Relaxed structures: AgAl3As2Te2

In AgAl3As2Te2, every Al atom was replaced by Ga or In. Each began in the structure of AgAl3As2Te2, and the atoms and the lattice relaxed within its symmetry.

AgAl3As2Te2 (P-4m2), relaxed in LDA (Quantum ESPRESSO):
{"group": "P-4m2", "cell": {"a": 4.109, "c": 12.143}, "sites": [["Ag", "1a", 0, 0, 0], ["Al", "1d", 0, 0, 0.5], ["Al", "2f", 0.5, 0.5, 0.2754], ["As", "2g", 0, 0.5, 0.3875], ["Te", "2g", 0, 0.5, 0.856]]}

AgAl3As2Te2 (P-4m2), relaxed in SCAN+rVV10 (VASP):
{"group": "P-4m2", "cell": {"a": 4.122, "c": 12.305}, "sites": [["Ag", "1a", 0, 0, 0], ["Al", "1d", 0, 0, 0.5], ["Al", "2f", 0.5, 0.5, 0.2764], ["As", "2g", 0, 0.5, 0.3881], ["Te", "2g", 0, 0.5, 0.8543]]}

AgGa3As2Te2 (P-4m2), relaxed in LDA (Quantum ESPRESSO):
{"group": "P-4m2", "cell": {"a": 4.099, "c": 12.119}, "sites": [["Ag", "1a", 0, 0, 0], ["As", "2g", 0, 0.5, 0.3876], ["Ga", "1d", 0, 0, 0.5], ["Ga", "2f", 0.5, 0.5, 0.2759], ["Te", "2g", 0, 0.5, 0.8564]]}

AgGa3As2Te2 (P-4m2), relaxed in SCAN+rVV10 (VASP):
{"group": "P-4m2", "cell": {"a": 4.122, "c": 12.267}, "sites": [["Ag", "1a", 0, 0, 0], ["As", "2g", 0, 0.5, 0.3878], ["Ga", "1d", 0, 0, 0.5], ["Ga", "2f", 0.5, 0.5, 0.2761], ["Te", "2g", 0, 0.5, 0.8555]]}

AgIn3As2Te2 (P-4m2), relaxed in SCAN+rVV10 (VASP):
{"group": "P-4m2", "cell": {"a": 4.38, "c": 12.69}, "sites": [["Ag", "1a", 0, 0, 0], ["As", "2g", 0, 0.5, 0.3826], ["In", "1d", 0, 0, 0.5], ["In", "2f", 0.5, 0.5, 0.2657], ["Te", "2g", 0, 0.5, 0.8716]]}

AgGa3As2Te2 (P-4m2), held on the lattice of AgAl3As2Te2, relaxed in r2SCAN (VASP):
{"group": "P-4m2", "cell": {"a": 4.139, "c": 12.403}, "sites": [["Ag", "1a", 0, 0, 0], ["As", "2g", 0, 0.5, 0.3887], ["Ga", "1d", 0, 0, 0.5], ["Ga", "2f", 0.5, 0.5, 0.2779], ["Te", "2g", 0, 0.5, 0.8524]]}

AgGa3As2Te2 (P-4m2), held on the lattice of AgAl3As2Te2, relaxed in PBEsol (VASP):
{"group": "P-4m2", "cell": {"a": 4.14, "c": 12.256}, "sites": [["Ag", "1a", 0, 0, 0], ["As", "2g", 0, 0.5, 0.3875], ["Ga", "1d", 0, 0, 0.5], ["Ga", "2f", 0.5, 0.5, 0.2758], ["Te", "2g", 0, 0.5, 0.8563]]}

AgGa3As2Te2 (P-4m2), held on the lattice of AgAl3As2Te2, relaxed in LDA (Quantum ESPRESSO):
{"group": "P-4m2", "cell": {"a": 4.109, "c": 12.143}, "sites": [["Ag", "1a", 0, 0, 0], ["As", "2g", 0, 0.5, 0.3876], ["Ga", "1d", 0, 0, 0.5], ["Ga", "2f", 0.5, 0.5, 0.2759], ["Te", "2g", 0, 0.5, 0.8563]]}

AgGa3As2Te2 (P-4m2), held on the lattice of AgAl3As2Te2, relaxed in SCAN+rVV10 (VASP):
{"group": "P-4m2", "cell": {"a": 4.122, "c": 12.305}, "sites": [["Ag", "1a", 0, 0, 0], ["As", "2g", 0, 0.5, 0.3875], ["Ga", "1d", 0, 0, 0.5], ["Ga", "2f", 0.5, 0.5, 0.2755], ["Te", "2g", 0, 0.5, 0.8558]]}
